Relaxed structures: amorphous Y0.6B0.4O1.5 on GaN

The learned potential PET-MAD made the insulator by melting and quenching. DFT then relaxed each cell, the stacks only partly.

A periodic stack with two interfaces, and hydrogen caps where the channel is cut (B18Ga120H18N120O78Y28), relaxed in r2SCAN:
382
Lattice="9.5674 5.5237 0 -9.5674 5.5237 0 0 0 47.3303" pbc="T T T"
Ga -6.362 5.506 0.007
Ga 3.214 5.532 0.047
Ga 6.378 5.496 -0.004
Ga 1.562 8.245 0.017
Ga -1.606 2.748 0.071
Ga -3.195 5.516 0.111
Ga -0.026 5.504 0.156
N 0.006 1.844 0.599
N -4.769 4.56 0.647
N 1.609 4.616 0.626
N 4.8 4.556 0.644
N 7.984 4.621 0.585
N -6.395 7.349 0.637
N 6.386 7.338 0.649
N -3.179 7.359 0.63
N 1.579 10.12 0.605
N -1.616 4.574 0.744
N -0.059 7.358 0.654
N 3.175 7.364 0.669
Ga 0.006 1.837 2.566
Ga 3.188 1.842 2.574
Ga -7.979 4.606 2.562
Ga -4.786 4.593 2.6
Ga 1.603 4.6 2.594
Ga 4.79 4.591 2.587
Ga 7.978 4.608 2.556
Ga -3.186 7.374 2.583
Ga -0.013 7.373 2.595
Ga 3.185 7.368 2.601
Ga 6.378 7.36 2.596
Ga -1.601 4.597 2.654
N 0 0 3.237
N -4.784 2.762 3.237
N -1.595 2.762 3.237
N 1.595 2.762 3.237
N 4.784 2.762 3.237
N -6.378 5.524 3.237
N -3.189 5.524 3.237
N 0 5.524 3.237
N 3.189 5.524 3.237
N 6.378 5.524 3.237
N -1.595 8.286 3.237
N 1.595 8.286 3.237
Ga 0 0 5.194
Ga -4.784 2.762 5.194
Ga -1.595 2.762 5.194
Ga 1.595 2.762 5.194
Ga 4.784 2.762 5.194
Ga -6.378 5.524 5.194
Ga -3.189 5.524 5.194
Ga 0 5.524 5.194
Ga 3.189 5.524 5.194
Ga 6.378 5.524 5.194
Ga -1.595 8.286 5.194
Ga 1.595 8.286 5.194
N -3.189 1.841 5.835
N 0 1.841 5.835
N 3.189 1.841 5.835
N -7.973 4.603 5.835
N -4.784 4.603 5.835
N -1.595 4.603 5.835
N 1.595 4.603 5.835
N 4.784 4.603 5.835
N 7.973 4.603 5.835
N -3.189 7.365 5.835
N 0 7.365 5.835
N 3.189 7.365 5.835
Ga -3.189 1.841 7.792
Ga 0 1.841 7.792
Ga 3.189 1.841 7.792
Ga -7.973 4.603 7.792
Ga -4.784 4.603 7.792
Ga -1.595 4.603 7.792
Ga 1.595 4.603 7.792
Ga 4.784 4.603 7.792
Ga 7.973 4.603 7.792
Ga -3.189 7.365 7.792
Ga 0 7.365 7.792
Ga 3.189 7.365 7.792
N 0 0 8.432
N -4.784 2.762 8.432
N -1.595 2.762 8.432
N 1.595 2.762 8.432
N 4.784 2.762 8.432
N -6.378 5.524 8.432
N -3.189 5.524 8.432
N 0 5.524 8.432
N 3.189 5.524 8.432
N 6.378 5.524 8.432
N -1.595 8.286 8.432
N 1.595 8.286 8.432
Ga 0 0 10.389
Ga -4.784 2.762 10.389
Ga -1.595 2.762 10.389
Ga 1.595 2.762 10.389
Ga 4.784 2.762 10.389
Ga -6.378 5.524 10.389
Ga -3.189 5.524 10.389
Ga 0 5.524 10.389
Ga 3.189 5.524 10.389
Ga 6.378 5.524 10.389
Ga -1.595 8.286 10.389
Ga 1.595 8.286 10.389
N -3.189 1.841 11.029
N 0 1.841 11.029
N 3.189 1.841 11.029
N -7.973 4.603 11.029
N -4.784 4.603 11.029
N -1.595 4.603 11.029
N 1.595 4.603 11.029
N 4.784 4.603 11.029
N 7.973 4.603 11.029
N -3.189 7.365 11.029
N 0 7.365 11.029
N 3.189 7.365 11.029
H -3.189 1.841 12.049
H 0 1.841 12.049
H 3.189 1.841 12.049
H -7.973 4.603 12.049
H -1.595 4.603 12.049
H 4.784 4.603 12.049
H -3.189 7.365 12.049
H 0 7.365 12.049
H 3.189 7.365 12.049
H -3.189 1.841 16.009
H 0 1.841 16.009
H 3.189 1.841 16.009
H -7.973 4.603 16.009
H -1.595 4.603 16.009
H 4.784 4.603 16.009
H -3.189 7.365 16.009
H 0 7.365 16.009
H 3.189 7.365 16.009
N -3.189 1.841 17.029
N 0 1.841 17.029
N 3.189 1.841 17.029
N -7.973 4.603 17.029
N -4.784 4.603 17.029
N -1.595 4.603 17.029
N 1.595 4.603 17.029
N 4.784 4.603 17.029
N 7.973 4.603 17.029
N -3.189 7.365 17.029
N 0 7.365 17.029
N 3.189 7.365 17.029
Ga 0 0 17.669
Ga -4.784 2.762 17.669
Ga -1.595 2.762 17.669
Ga 1.595 2.762 17.669
Ga 4.784 2.762 17.669
Ga -6.378 5.524 17.669
Ga -3.189 5.524 17.669
Ga 0 5.524 17.669
Ga 3.189 5.524 17.669
Ga 6.378 5.524 17.669
Ga -1.595 8.286 17.669
Ga 1.595 8.286 17.669
N 0 0 19.626
N -4.784 2.762 19.626
N -1.595 2.762 19.626
N 1.595 2.762 19.626
N 4.784 2.762 19.626
N -6.378 5.524 19.626
N -3.189 5.524 19.626
N 0 5.524 19.626
N 3.189 5.524 19.626
N 6.378 5.524 19.626
N -1.595 8.286 19.626
N 1.595 8.286 19.626
Ga -3.189 1.841 20.266
Ga 0 1.841 20.266
Ga 3.189 1.841 20.266
Ga -7.973 4.603 20.266
Ga -4.784 4.603 20.266
Ga -1.595 4.603 20.266
Ga 1.595 4.603 20.266
Ga 4.784 4.603 20.266
Ga 7.973 4.603 20.266
Ga -3.189 7.365 20.266
Ga 0 7.365 20.266
Ga 3.189 7.365 20.266
N -3.189 1.841 22.223
N 0 1.841 22.223
N 3.189 1.841 22.223
N -7.973 4.603 22.223
N -4.784 4.603 22.223
N -1.595 4.603 22.223
N 1.595 4.603 22.223
N 4.784 4.603 22.223
N 7.973 4.603 22.223
N -3.189 7.365 22.223
N 0 7.365 22.223
N 3.189 7.365 22.223
Ga 0 0 22.863
Ga -4.784 2.762 22.863
Ga -1.595 2.762 22.863
Ga 1.595 2.762 22.863
Ga 4.784 2.762 22.863
Ga -6.378 5.524 22.863
Ga -3.189 5.524 22.863
Ga 0 5.524 22.863
Ga 3.189 5.524 22.863
Ga 6.378 5.524 22.863
Ga -1.595 8.286 22.863
Ga 1.595 8.286 22.863
N 0 0 24.82
N -4.784 2.762 24.82
N -1.595 2.762 24.82
N 1.595 2.762 24.82
N 4.784 2.762 24.82
N -6.378 5.524 24.82
N -3.189 5.524 24.82
N 0 5.524 24.82
N 3.189 5.524 24.82
N 6.378 5.524 24.82
N -1.595 8.286 24.82
N 1.595 8.286 24.82
Ga -4.78 4.619 25.431
Ga -1.599 4.607 25.443
Ga -3.188 7.366 25.426
Ga 3.186 7.367 25.424
Ga -3.18 1.847 25.453
Ga 0.008 1.851 25.519
Ga -7.982 4.61 25.502
Ga 1.596 4.593 25.466
Ga 4.785 4.606 25.493
Ga -6.377 7.36 25.484
Ga -0.003 7.36 25.482
Ga -1.594 10.124 25.473
N -3.187 7.38 27.316
N 3.195 7.394 27.342
N -3.176 1.878 27.404
N -4.77 4.643 27.358
N -1.613 4.626 27.366
N 1.613 4.585 27.397
N 7.96 4.601 27.416
N -6.356 7.328 27.445
N 0.018 1.887 27.518
N -8.012 4.625 27.505
N 4.778 4.629 27.509
N 0.004 7.344 27.457
Ga -4.792 2.803 27.899
Ga -3.181 5.55 28.012
Ga -0.006 5.476 28.027
Ga 3.15 5.578 28.018
Ga -4.758 8.27 28.029
Ga -1.607 8.28 28.043
Ga -1.607 2.828 28.068
Ga -6.356 5.481 28.073
Ga 6.401 5.56 28.073
Ga 1.602 8.277 28.055
Ga 1.672 2.776 28.178
Ga 9.5 5.551 28.153
O -4.881 3.072 29.733
O 0.043 4.929 29.796
O -3.106 5.897 29.844
O 2.812 5.865 29.823
O -4.409 7.876 29.846
O -2.016 8.06 29.82
O -1.736 3.229 29.939
O 9.059 5.657 29.941
O 6.618 6.009 29.867
B -3.116 7.274 29.908
O 1.791 8.094 29.864
O 2.194 2.777 29.953
O -6.16 5.164 29.965
B -5.623 3.993 30.506
B -0.698 3.999 30.488
B 7.869 5.957 30.519
B 2.194 6.957 30.464
Y -5.961 7.115 31.273
Y -3.498 2.365 31.353
Y 1.947 4.411 31.44
O -0.24 3.764 31.743
O -5.563 3.713 31.828
O 7.754 6.456 31.794
O 2.011 6.711 31.802
O 3.963 3.832 32.1
O 1.877 2.187 32.75
Y -0.378 2.014 33.121
B 4.727 3.311 33.113
O -4.684 7.429 33.093
O -2.613 3.147 33.331
Y 2.839 7.906 33.458
O 5.087 7.227 33.56
B 2.439 1.946 34.005
B -3.236 2.108 34.002
O 5.246 3.95 34.197
O -6.854 6.128 34.343
O 0.363 0.393 34.463
B -7.994 5.262 34.453
O 1.793 9.46 34.511
O 2.76 6.144 34.698
O 2.832 2.907 34.855
O -0.14 3.223 34.87
O 6.958 7.003 35.02
Y 4.837 5.665 35.417
Y -4.612 7.294 35.435
Y -2.036 4.321 35.461
O -0.563 5.944 35.676
Y 1.515 4.588 35.753
O -3.974 5.291 36.134
Y -0.733 1.301 36.383
O -2.927 8.26 36.454
O -1.066 9.863 36.601
B -1.675 8.66 36.701
B -0.279 6.425 36.92
O 3.454 5.022 37.079
B 2.084 1.493 37.206
O -1.466 3.331 37.214
O -8.262 5.905 37.183
O 1.442 2.72 37.275
O -6.093 6.956 37.309
O -0.706 7.69 37.345
O 5.69 6.558 37.439
O 0.531 5.664 37.73
O 2.937 8.79 37.936
Y 0.805 9.447 37.868
Y -5.078 4.86 38.061
B 6.581 6.254 38.441
O 7.937 6.33 38.368
Y 3.218 3.485 38.584
Y 3.861 6.878 38.696
Y -0.437 3.97 38.986
O -2.968 4.904 39.371
O -4.413 3.075 39.697
O 6.048 5.878 39.686
B -3.101 3.569 39.801
O 3.312 5.214 39.948
O 0.039 9.919 39.862
O 1.472 3.118 40.023
O -4.824 8.227 39.966
O -5.675 5.662 40.085
O -2.016 2.87 40.226
Y 8.18 6.044 40.649
O -0.296 5.63 40.655
Y -3.619 6.531 40.916
O 2.22 7.898 40.965
Y 5.163 4.437 41.202
Y -0.171 8.305 41.249
Y 2.802 1.66 41.384
Y -5.645 3.97 41.498
Y 1.786 4.891 41.539
O 7.301 4.333 41.806
B -0.88 5.587 41.923
O -1.63 6.744 42.228
B 2.236 7.62 42.347
O -3.972 4.999 42.353
O 3.742 5.065 42.644
O -4.923 7.742 42.593
O -0.843 1.076 42.733
O 1.245 6.754 42.748
O 1.836 3.054 42.789
O -0.539 4.657 42.845
O -6.742 5.528 42.754
O 3.024 8.329 43.17
O 0.034 9.125 43.195
Y 0.004 2.676 43.914
Y 7.945 4.872 43.985
Y -4.669 6.091 44.151
Y 3.438 3.652 44.257
Y -0.247 7.179 44.382
Y 1.804 9.928 44.362
O 0.038 0.132 45.346
O 6.109 5.659 45.401
B 4.866 6.359 45.411
O -1.657 8.506 45.395
O 1.632 2.979 45.454
O -1.602 3.241 45.533
B -1.705 4.616 45.51
O -6.158 5.282 45.543
O -2.913 5.284 45.534
O 3.71 5.562 45.548
O -4.795 7.937 45.47
O -0.525 5.353 45.645
O 4.83 7.697 45.56
O 1.324 8.102 45.556
Ga 0.012 0.015 47.202
Ga -1.625 8.311 47.224
Ga 1.604 2.763 47.255
Ga -4.786 8.227 47.272
Ga 4.776 8.255 47.315

A periodic stack with two interfaces, and hydrogen caps where the channel is cut (B18Ga120H18N120O78Y28), relaxed in r2SCAN:
382
Lattice="9.5674 5.5237 0 -9.5674 5.5237 0 0 0 45.9565" pbc="T T T"
Ga 1.587 2.778 0.118
Ga 4.77 2.826 0.06
Ga 3.1 5.499 0.162
Ga -1.603 8.264 0.331
N -0.01 1.811 0.6
N -3.156 1.86 0.607
N -4.743 4.529 0.597
N -7.914 4.62 0.566
N -1.561 4.602 0.639
N 0.029 7.382 0.605
N 3.155 7.354 0.64
N -1.554 10.127 0.619
N 3.205 1.855 0.675
N 1.516 4.597 0.736
N 4.801 4.676 0.662
N -3.209 7.347 0.657
Ga -7.963 4.605 2.54
Ga -0.012 1.838 2.567
Ga -3.188 1.856 2.554
Ga -4.779 4.584 2.555
Ga -1.585 4.598 2.569
Ga 1.576 4.603 2.639
Ga 4.79 4.619 2.604
Ga 7.979 4.626 2.612
Ga -3.207 7.349 2.63
Ga -6.379 7.361 2.607
Ga 0.03 7.353 2.594
Ga 3.188 7.376 2.579
N 0 0 3.237
N -4.784 2.762 3.237
N -1.595 2.762 3.237
N 1.595 2.762 3.237
N 4.784 2.762 3.237
N -6.378 5.524 3.237
N -3.189 5.524 3.237
N 0 5.524 3.237
N 3.189 5.524 3.237
N 6.378 5.524 3.237
N -1.595 8.286 3.237
N 1.595 8.286 3.237
Ga 0 0 5.194
Ga -4.784 2.762 5.194
Ga -1.595 2.762 5.194
Ga 1.595 2.762 5.194
Ga 4.784 2.762 5.194
Ga -6.378 5.524 5.194
Ga -3.189 5.524 5.194
Ga 0 5.524 5.194
Ga 3.189 5.524 5.194
Ga 6.378 5.524 5.194
Ga -1.595 8.286 5.194
Ga 1.595 8.286 5.194
N -3.189 1.841 5.835
N 0 1.841 5.835
N 3.189 1.841 5.835
N -7.973 4.603 5.835
N -4.784 4.603 5.835
N -1.595 4.603 5.835
N 1.595 4.603 5.835
N 4.784 4.603 5.835
N 7.973 4.603 5.835
N -3.189 7.365 5.835
N 0 7.365 5.835
N 3.189 7.365 5.835
Ga -3.189 1.841 7.792
Ga 0 1.841 7.792
Ga 3.189 1.841 7.792
Ga -7.973 4.603 7.792
Ga -4.784 4.603 7.792
Ga -1.595 4.603 7.792
Ga 1.595 4.603 7.792
Ga 4.784 4.603 7.792
Ga 7.973 4.603 7.792
Ga -3.189 7.365 7.792
Ga 0 7.365 7.792
Ga 3.189 7.365 7.792
N 0 0 8.432
N -4.784 2.762 8.432
N -1.595 2.762 8.432
N 1.595 2.762 8.432
N 4.784 2.762 8.432
N -6.378 5.524 8.432
N -3.189 5.524 8.432
N 0 5.524 8.432
N 3.189 5.524 8.432
N 6.378 5.524 8.432
N -1.595 8.286 8.432
N 1.595 8.286 8.432
Ga 0 0 10.389
Ga -4.784 2.762 10.389
Ga -1.595 2.762 10.389
Ga 1.595 2.762 10.389
Ga 4.784 2.762 10.389
Ga -6.378 5.524 10.389
Ga -3.189 5.524 10.389
Ga 0 5.524 10.389
Ga 3.189 5.524 10.389
Ga 6.378 5.524 10.389
Ga -1.595 8.286 10.389
Ga 1.595 8.286 10.389
N -3.189 1.841 11.029
N 0 1.841 11.029
N 3.189 1.841 11.029
N -7.973 4.603 11.029
N -4.784 4.603 11.029
N -1.595 4.603 11.029
N 1.595 4.603 11.029
N 4.784 4.603 11.029
N 7.973 4.603 11.029
N -3.189 7.365 11.029
N 0 7.365 11.029
N 3.189 7.365 11.029
H -3.189 1.841 12.049
H 0 1.841 12.049
H 3.189 1.841 12.049
H -7.973 4.603 12.049
H -1.595 4.603 12.049
H 4.784 4.603 12.049
H -3.189 7.365 12.049
H 0 7.365 12.049
H 3.189 7.365 12.049
H -3.189 1.841 16.009
H 0 1.841 16.009
H 3.189 1.841 16.009
H -7.973 4.603 16.009
H -1.595 4.603 16.009
H 4.784 4.603 16.009
H -3.189 7.365 16.009
H 0 7.365 16.009
H 3.189 7.365 16.009
N -3.189 1.841 17.029
N 0 1.841 17.029
N 3.189 1.841 17.029
N -7.973 4.603 17.029
N -4.784 4.603 17.029
N -1.595 4.603 17.029
N 1.595 4.603 17.029
N 4.784 4.603 17.029
N 7.973 4.603 17.029
N -3.189 7.365 17.029
N 0 7.365 17.029
N 3.189 7.365 17.029
Ga 0 0 17.669
Ga -4.784 2.762 17.669
Ga -1.595 2.762 17.669
Ga 1.595 2.762 17.669
Ga 4.784 2.762 17.669
Ga -6.378 5.524 17.669
Ga -3.189 5.524 17.669
Ga 0 5.524 17.669
Ga 3.189 5.524 17.669
Ga 6.378 5.524 17.669
Ga -1.595 8.286 17.669
Ga 1.595 8.286 17.669
N 0 0 19.626
N -4.784 2.762 19.626
N -1.595 2.762 19.626
N 1.595 2.762 19.626
N 4.784 2.762 19.626
N -6.378 5.524 19.626
N -3.189 5.524 19.626
N 0 5.524 19.626
N 3.189 5.524 19.626
N 6.378 5.524 19.626
N -1.595 8.286 19.626
N 1.595 8.286 19.626
Ga -3.189 1.841 20.266
Ga 0 1.841 20.266
Ga 3.189 1.841 20.266
Ga -7.973 4.603 20.266
Ga -4.784 4.603 20.266
Ga -1.595 4.603 20.266
Ga 1.595 4.603 20.266
Ga 4.784 4.603 20.266
Ga 7.973 4.603 20.266
Ga -3.189 7.365 20.266
Ga 0 7.365 20.266
Ga 3.189 7.365 20.266
N -3.189 1.841 22.223
N 0 1.841 22.223
N 3.189 1.841 22.223
N -7.973 4.603 22.223
N -4.784 4.603 22.223
N -1.595 4.603 22.223
N 1.595 4.603 22.223
N 4.784 4.603 22.223
N 7.973 4.603 22.223
N -3.189 7.365 22.223
N 0 7.365 22.223
N 3.189 7.365 22.223
Ga 0 0 22.863
Ga -4.784 2.762 22.863
Ga -1.595 2.762 22.863
Ga 1.595 2.762 22.863
Ga 4.784 2.762 22.863
Ga -6.378 5.524 22.863
Ga -3.189 5.524 22.863
Ga 0 5.524 22.863
Ga 3.189 5.524 22.863
Ga 6.378 5.524 22.863
Ga -1.595 8.286 22.863
Ga 1.595 8.286 22.863
N 0 0 24.82
N -4.784 2.762 24.82
N -1.595 2.762 24.82
N 1.595 2.762 24.82
N 4.784 2.762 24.82
N -6.378 5.524 24.82
N -3.189 5.524 24.82
N 0 5.524 24.82
N 3.189 5.524 24.82
N 6.378 5.524 24.82
N -1.595 8.286 24.82
N 1.595 8.286 24.82
Ga -4.768 4.602 25.445
Ga 3.194 7.369 25.435
Ga 1.572 10.13 25.435
Ga -3.191 1.849 25.492
Ga 0.007 1.828 25.453
Ga 3.194 1.859 25.486
Ga -1.593 4.621 25.51
Ga 1.582 4.594 25.452
Ga 4.792 4.586 25.488
Ga 7.969 4.606 25.481
Ga -3.202 7.366 25.516
Ga 0.002 7.363 25.468
N 0.014 1.801 27.38
N -4.767 4.61 27.363
N 1.571 4.554 27.387
N 4.775 4.564 27.45
N 7.923 4.608 27.419
N 0.025 7.372 27.417
N 3.203 7.356 27.369
N 1.527 10.138 27.354
N -3.187 1.894 27.481
N 3.184 1.855 27.479
N -1.572 4.659 27.499
N -3.227 7.374 27.487
Ga -6.4 5.489 27.869
Ga 3.168 5.507 27.923
Ga -1.531 2.783 28.004
Ga -1.597 8.286 28.044
Ga 1.627 8.304 27.97
Ga 1.56 2.731 28.062
Ga -4.823 2.798 28.068
Ga 6.346 5.541 28.09
Ga 9.505 5.513 28.129
Ga 0.067 5.559 28.127
Ga -3.224 5.532 28.176
Ga -4.805 8.27 28.255
O -6.536 5.23 29.678
O -1.032 2.767 29.789
O 3.028 5.413 29.75
O 1.91 8.557 29.805
O -5.234 3.137 29.867
O 0.598 5.64 29.93
O 6.088 5.702 29.892
O -1.414 8.153 29.852
O 1.393 2.621 30.025
O 9.24 5.427 29.955
O -3.397 5.567 29.993
O 4.59 2.678 30.19
B -6.507 3.814 30.273
B 0.121 2.959 30.485
B 1.844 5.476 30.494
Y 0.18 9.076 31.022
Y -6.565 6.689 31.194
Y 4.628 4.82 31.251
Y -2.711 7.285 31.342
Y 7.568 6.142 31.447
Y -4.099 4.014 31.534
O -6.534 4.112 31.692
O -0.074 3.455 31.787
O 2.05 5.348 31.831
O -2.358 2.758 32.022
B -1.456 3.758 32.005
O 6.705 4.092 32.097
O -1.84 5.056 32.172
O 5.161 6.553 32.44
O -4.686 6.135 32.508
O -0.64 7.701 32.548
O -0.299 10.654 32.659
O -7.697 6.218 33.041
Y 0.236 5.721 33.099
B -8.77 5.461 33.442
B 4.481 7.289 33.356
O -4.78 3.091 33.58
B -3.939 6.367 33.678
O -3.098 7.401 33.756
O 3.388 6.716 34.002
Y -1.681 9.182 34.009
Y -6.28 4.554 34.225
O -0.764 1.925 34.327
O 7.22 5.706 34.647
O 0.946 10.208 34.575
O -0.858 4.296 34.691
O -4.188 5.531 34.739
O 1.142 6.728 34.775
B 2.381 7.217 34.828
B -1.89 1.441 34.941
B -0.176 3.103 34.852
O 0.975 3.001 35.517
O 2.702 8.289 35.687
O 5.27 3.73 35.871
O -2.49 2.086 35.998
Y -2.583 4.443 36.188
O -6.291 5.468 36.277
Y -4.659 7.098 36.388
O -1.229 9.449 36.544
B 4.199 4.22 36.619
Y 6.531 5.421 36.806
O 4.155 5.561 36.786
Y 0.986 9.974 36.797
O -2.681 6.561 36.909
O 3.462 3.225 37.274
O -4.514 4.138 37.487
Y 1.278 2.801 37.6
B -5.748 4.985 37.6
Y 3.741 7.616 37.609
O 0.808 0.686 38.028
O -1.506 4.047 38.183
O -6.782 4.155 38.194
Y -1.61 7.976 38.202
O -5.515 6.24 38.429
O 5.75 7.035 38.514
O 0.75 4.689 38.575
O 6.267 3.766 38.747
B -0.579 5.004 38.704
O 2.154 7.146 39.033
O 0.409 8.82 39.118
O -1.003 6.143 39.29
Y 4.31 2.717 39.628
Y -3.198 3.414 39.55
O 3.819 4.708 39.607
B 1.199 7.856 39.714
Y -7.536 5.531 39.754
O 1.888 2.545 39.95
Y 5.718 5.639 40.17
Y 2.011 5.304 40.488
O -5.238 4.02 40.649
B 0.798 2.675 40.859
B -4.727 5.224 41.041
O -2.741 1.96 41.073
O 1.122 7.51 41.087
O 0.176 3.848 41.177
O -3.378 5.329 41.288
O -5.561 6.356 41.263
O 0.427 1.477 41.442
O 7.733 4.649 41.544
O 5.608 3.559 41.581
O 3.991 6.42 41.577
O -7.799 4.563 41.755
B -2.592 9.074 41.868
O 2.735 3.873 42.328
Y 3.336 8.314 42.42
O -2.034 7.996 42.502
Y 0.106 8.895 42.556
Y -1.565 1.134 42.712
Y -1.392 4.715 42.806
Y -7.638 6.365 43.002
Y -4.118 6.966 43.013
Y 4.657 5.16 43.232
B 2.33 3.935 43.612
O -1.506 2.89 44.016
O -9.452 5.49 43.976
O -0.036 5.634 44.044
O 1.617 8.354 43.993
O -2.96 5.58 44.131
O 6.628 5.56 44.093
O -5.916 5.784 44.116
O 4.563 7.689 44.074
O 1.68 2.868 44.206
O 4.879 3.08 44.23
O 2.781 5.062 44.325
Ga -0.002 5.531 45.845
Ga 4.775 8.189 45.817
Ga 1.635 8.296 45.824
Ga -1.578 2.79 45.867
Ga -9.519 5.507 45.86
Ga -6.265 5.54 45.92
Ga -3.153 5.47 45.936
Ga 6.431 5.559 45.92
